Relaxed structures from a DFT study of AlH2(N(CH3)2) adsorbed on Al/Sc-terminated Al3Sc(111)

They can include metastable forms and reference structures, such as a clean host or a free molecule. Learned potentials proposed many of the starting structures, and made any amorphous part.

A slab (Al49C2H8NSc16), relaxed in rev-vdW-DF2 with the first 32 atoms held:
76
Lattice="11.5808 0 0 -5.7904 10.0292 0 0 0 25" pbc="T T F"
Sc 0 0 6
Al 2.895 0 6
Sc 5.79 0 6
Al 8.686 0 6
Al -1.448 2.507 6
Al 1.448 2.507 6
Al 4.343 2.507 6
Al 7.238 2.507 6
Sc -2.895 5.015 6
Al 0 5.015 6
Sc 2.895 5.015 6
Al 5.79 5.015 6
Al -4.343 7.522 6
Al -1.448 7.522 6
Al 1.448 7.522 6
Al 4.343 7.522 6
Al 1.448 0.836 8.364
Al 4.343 0.836 8.364
Al 7.238 0.836 8.364
Al 10.133 0.836 8.364
Sc 0 3.343 8.364
Al 2.895 3.343 8.364
Sc 5.79 3.343 8.364
Al 8.686 3.343 8.364
Al -1.448 5.85 8.364
Al 1.448 5.85 8.364
Al 4.343 5.85 8.364
Al 7.238 5.85 8.364
Sc -2.895 8.358 8.364
Al 0 8.358 8.364
Sc 2.895 8.358 8.364
Al 5.79 8.358 8.364
Sc 2.897 1.683 10.739
Al 5.798 1.695 10.745
Sc 8.684 1.67 10.717
Al -1.415 4.164 10.748
Al 7.232 4.166 10.735
Sc -0.005 6.689 10.723
Al -0.003 1.702 10.766
Al 1.406 4.166 10.752
Al 4.363 4.161 10.767
Al -2.902 6.728 10.762
Al 2.893 6.709 10.751
Sc 5.786 6.662 10.798
Al -4.32 9.18 10.77
Al -1.477 9.188 10.77
Al 1.475 9.178 10.765
Al 4.316 9.176 10.766
Sc 5.791 0.025 13.048
Sc -2.875 5.029 13.015
Sc -0.004 0.008 13.061
Sc 2.867 5.029 13.052
Al -1.432 2.53 13.24
Al 1.397 2.524 13.234
Al 4.346 2.533 13.183
Al 7.225 2.557 13.156
Al -0.018 4.989 13.229
Al -4.262 7.563 13.244
Al 1.448 7.576 13.222
Al 4.271 7.572 13.177
Al 2.897 -0.001 13.251
Al -1.444 7.549 13.259
Al 2.883 10.027 13.257
Al 5.853 5.079 13.631
H 2.871 5.183 15.076
Al 3.92 3.946 15.472
N 5.595 4.95 15.66
H 6.758 3.182 15.921
H 4.627 6.833 15.888
H 7.625 4.7 16.291
H 6.366 6.836 16.304
C 6.649 4.183 16.361
C 5.433 6.247 16.354
H 3.624 3.076 16.777
H 6.391 4.067 17.428
H 5.181 6.087 17.418

A slab (Al49C2H8NSc16), relaxed in rev-vdW-DF2 with the first 32 atoms held:
76
Lattice="11.5808 0 0 -5.7904 10.0292 0 0 0 25" pbc="T T F"
Sc 0 0 6
Al 2.895 0 6
Sc 5.79 0 6
Al 8.686 0 6
Al -1.448 2.507 6
Al 1.448 2.507 6
Al 4.343 2.507 6
Al 7.238 2.507 6
Sc -2.895 5.015 6
Al 0 5.015 6
Sc 2.895 5.015 6
Al 5.79 5.015 6
Al -4.343 7.522 6
Al -1.448 7.522 6
Al 1.448 7.522 6
Al 4.343 7.522 6
Al 1.448 0.836 8.364
Al 4.343 0.836 8.364
Al 7.238 0.836 8.364
Al 10.133 0.836 8.364
Sc 0 3.343 8.364
Al 2.895 3.343 8.364
Sc 5.79 3.343 8.364
Al 8.686 3.343 8.364
Al -1.448 5.85 8.364
Al 1.448 5.85 8.364
Al 4.343 5.85 8.364
Al 7.238 5.85 8.364
Sc -2.895 8.358 8.364
Al 0 8.358 8.364
Sc 2.895 8.358 8.364
Al 5.79 8.358 8.364
Al 0.007 1.695 10.745
Sc 2.893 1.671 10.717
Sc 8.687 1.684 10.739
Al 1.44 4.166 10.735
Al 4.375 4.164 10.748
Al -2.898 6.709 10.75
Sc 5.785 6.69 10.723
Al 5.787 1.702 10.766
Al -1.428 4.162 10.766
Al 7.195 4.166 10.751
Sc -0.005 6.662 10.799
Al 2.887 6.729 10.762
Al -4.316 9.179 10.765
Al -1.474 9.176 10.765
Al 1.47 9.18 10.77
Al 4.313 9.188 10.77
Sc -0.001 0.026 13.048
Sc 2.914 5.029 13.015
Sc 8.655 5.029 13.05
Sc 5.786 0.009 13.061
Al -1.444 2.534 13.183
Al 4.356 2.53 13.24
Al 7.186 2.524 13.234
Al 1.433 2.559 13.16
Al 5.771 4.989 13.228
Al -4.344 7.576 13.221
Al -1.522 7.573 13.174
Al 1.527 7.564 13.244
Al 8.686 0 13.251
Al 4.345 7.549 13.258
Al -2.909 10.028 13.257
Al 0.059 5.083 13.634
H -2.929 5.182 15.073
Al -1.879 3.946 15.471
N -0.212 4.961 15.663
H 0.962 3.201 15.93
H -1.195 6.836 15.883
H 1.813 4.726 16.311
H 0.544 6.856 16.299
C 0.841 4.201 16.372
C -0.385 6.259 16.351
H 9.405 3.074 16.774
H 0.576 4.08 17.436
H -0.637 6.101 17.416

A slab (Al49C2H8NSc16), relaxed in rev-vdW-DF2 with the first 32 atoms held:
76
Lattice="11.5808 0 0 -5.7904 10.0292 0 0 0 25" pbc="T T F"
Sc 0 0 6
Al 2.895 0 6
Sc 5.79 0 6
Al 8.686 0 6
Al -1.448 2.507 6
Al 1.448 2.507 6
Al 4.343 2.507 6
Al 7.238 2.507 6
Sc -2.895 5.015 6
Al 0 5.015 6
Sc 2.895 5.015 6
Al 5.79 5.015 6
Al -4.343 7.522 6
Al -1.448 7.522 6
Al 1.448 7.522 6
Al 4.343 7.522 6
Al 1.448 0.836 8.364
Al 4.343 0.836 8.364
Al 7.238 0.836 8.364
Al 10.133 0.836 8.364
Sc 0 3.343 8.364
Al 2.895 3.343 8.364
Sc 5.79 3.343 8.364
Al 8.686 3.343 8.364
Al -1.448 5.85 8.364
Al 1.448 5.85 8.364
Al 4.343 5.85 8.364
Al 7.238 5.85 8.364
Sc -2.895 8.358 8.364
Al 0 8.358 8.364
Sc 2.895 8.358 8.364
Al 5.79 8.358 8.364
Sc 2.893 1.678 10.721
Sc 8.687 1.68 10.719
Al -1.429 4.175 10.747
Sc 5.786 6.689 10.729
Al -0.001 1.717 10.772
Al 5.796 1.705 10.76
Al 1.419 4.176 10.757
Al 4.365 4.167 10.76
Al 7.202 4.159 10.756
Al -2.912 6.717 10.751
Sc -0.027 6.706 10.786
Al 2.897 6.712 10.751
Al -4.319 9.182 10.758
Al -1.473 9.198 10.754
Al 1.471 9.18 10.784
Al 4.318 9.183 10.772
Sc 8.683 5.001 13.02
Sc -5.774 10.028 13.05
Sc 5.811 0.018 13.077
Sc 2.899 5.018 13.055
Al 8.722 0.009 13.239
Al -1.418 2.518 13.248
Al 4.369 2.55 13.217
Al 7.23 2.529 13.247
Al -0.004 4.957 13.168
Al 5.786 4.984 13.239
Al -4.311 7.51 13.218
Al 1.504 7.549 13.205
Al 4.338 7.536 13.247
Al -2.878 9.987 13.159
Al 1.445 2.513 13.262
Al -1.52 7.516 13.674
H 5.723 0.09 15.104
Al 0.494 8.595 15.492
N -1.175 7.593 15.698
H -0.157 5.729 15.878
H -2.367 9.331 15.998
H -1.897 5.665 16.285
C -0.982 6.282 16.354
H -3.186 7.795 16.395
C -2.222 8.333 16.436
H 1.42 8.443 16.783
H -0.733 6.418 17.421
H -1.934 8.45 17.497

A slab (Al49C2H8NSc16), relaxed in rev-vdW-DF2 with the first 32 atoms held:
76
Lattice="11.5808 0 0 -5.7904 10.0292 0 0 0 25" pbc="T T F"
Sc 0 0 6
Al 2.895 0 6
Sc 5.79 0 6
Al 8.686 0 6
Al -1.448 2.507 6
Al 1.448 2.507 6
Al 4.343 2.507 6
Al 7.238 2.507 6
Sc -2.895 5.015 6
Al 0 5.015 6
Sc 2.895 5.015 6
Al 5.79 5.015 6
Al -4.343 7.522 6
Al -1.448 7.522 6
Al 1.448 7.522 6
Al 4.343 7.522 6
Al 1.448 0.836 8.364
Al 4.343 0.836 8.364
Al 7.238 0.836 8.364
Al 10.133 0.836 8.364
Sc 0 3.343 8.364
Al 2.895 3.343 8.364
Sc 5.79 3.343 8.364
Al 8.686 3.343 8.364
Al -1.448 5.85 8.364
Al 1.448 5.85 8.364
Al 4.343 5.85 8.364
Al 7.238 5.85 8.364
Sc -2.895 8.358 8.364
Al 0 8.358 8.364
Sc 2.895 8.358 8.364
Al 5.79 8.358 8.364
Sc 2.887 1.674 10.718
Sc -0.008 6.692 10.723
Sc 5.786 6.69 10.726
Al -4.316 9.182 10.749
Al 1.447 9.183 10.745
Sc 8.678 1.641 10.789
Al -0.007 1.701 10.751
Al 5.79 1.712 10.785
Al -1.438 4.164 10.757
Al 1.407 4.162 10.774
Al 4.359 4.175 10.768
Al 7.211 4.175 10.752
Al -2.9 6.723 10.767
Al 2.89 6.723 10.765
Al -1.484 9.188 10.758
Al 4.324 9.171 10.75
Sc 0.01 0.013 13.019
Sc 5.761 0.018 13.07
Sc 2.886 5.039 13.056
Sc 8.679 5.024 13.054
Al 1.472 7.578 13.149
Al -1.399 2.55 13.166
Al 4.312 2.551 13.231
Al 7.19 2.556 13.214
Al 5.774 5.003 13.243
Al -1.49 7.529 13.23
Al -4.323 7.55 13.241
Al 4.351 7.557 13.226
Al -2.918 10.008 13.226
Al 1.429 2.534 13.255
Al -0.012 5.009 13.259
Al 2.931 9.966 13.66
H -0.044 9.921 15.099
Al 6.784 1.141 15.491
N 8.489 0.195 15.683
H 9.593 2.009 15.869
H 1.789 8.324 15.986
H 10.521 0.533 16.266
C 9.529 1.016 16.34
H 3.528 8.383 16.385
C 2.58 8.949 16.424
H 6.463 2.009 16.791
H 9.29 1.159 17.409
H 2.333 9.142 17.483

A slab (Al49C2H8NSc16), relaxed in rev-vdW-DF2 with the first 32 atoms held:
76
Lattice="11.5808 0 0 -5.7904 10.0292 0 0 0 25" pbc="T T F"
Sc 0 0 6
Al 2.895 0 6
Sc 5.79 0 6
Al 8.686 0 6
Al -1.448 2.507 6
Al 1.448 2.507 6
Al 4.343 2.507 6
Al 7.238 2.507 6
Sc -2.895 5.015 6
Al 0 5.015 6
Sc 2.895 5.015 6
Al 5.79 5.015 6
Al -4.343 7.522 6
Al -1.448 7.522 6
Al 1.448 7.522 6
Al 4.343 7.522 6
Al 1.448 0.836 8.364
Al 4.343 0.836 8.364
Al 7.238 0.836 8.364
Al 10.133 0.836 8.364
Sc 0 3.343 8.364
Al 2.895 3.343 8.364
Sc 5.79 3.343 8.364
Al 8.686 3.343 8.364
Al -1.448 5.85 8.364
Al 1.448 5.85 8.364
Al 4.343 5.85 8.364
Al 7.238 5.85 8.364
Sc -2.895 8.358 8.364
Al 0 8.358 8.364
Sc 2.895 8.358 8.364
Al 5.79 8.358 8.364
Sc 8.687 1.667 10.709
Al 4.358 4.188 10.733
Sc 0.003 6.678 10.706
Sc 5.786 6.685 10.716
Al 0 1.7 10.766
Sc 2.904 1.688 10.771
Al 5.801 1.659 10.772
Al -1.417 4.156 10.763
Al 1.417 4.164 10.753
Al 7.199 4.157 10.762
Al -2.899 6.713 10.762
Al 2.891 6.726 10.757
Al -4.33 9.178 10.753
Al -1.456 9.187 10.81
Al 1.453 9.183 10.788
Al 4.307 9.174 10.771
Sc 2.883 5.015 13.035
Sc 8.678 4.995 13.043
Al 7.226 2.54 13.133
Sc 5.787 10.019 13.068
Al 1.38 2.529 13.19
Al -0.018 4.984 13.248
Al 5.773 4.995 13.22
Al -1.491 7.452 13.168
Al 1.504 7.504 13.174
Al 7.242 7.511 13.238
Al -2.915 9.932 13.171
Al 2.933 9.976 13.2
Al -1.444 2.511 13.262
Al 4.37 2.562 13.285
Al 4.338 7.517 13.264
Sc 0.01 9.995 13.298
H 4.088 2.442 15.059
Al 3.918 0.763 15.449
N 5.722 0.139 15.607
H 6.563 2.082 15.865
H -0.73 8.156 15.892
H 7.685 0.737 16.199
H 1.001 8.422 16.22
C 6.635 1.073 16.296
C -0.005 8.87 16.313
H 3.034 0.592 16.768
H 6.396 1.137 17.375
H -0.23 8.994 17.39
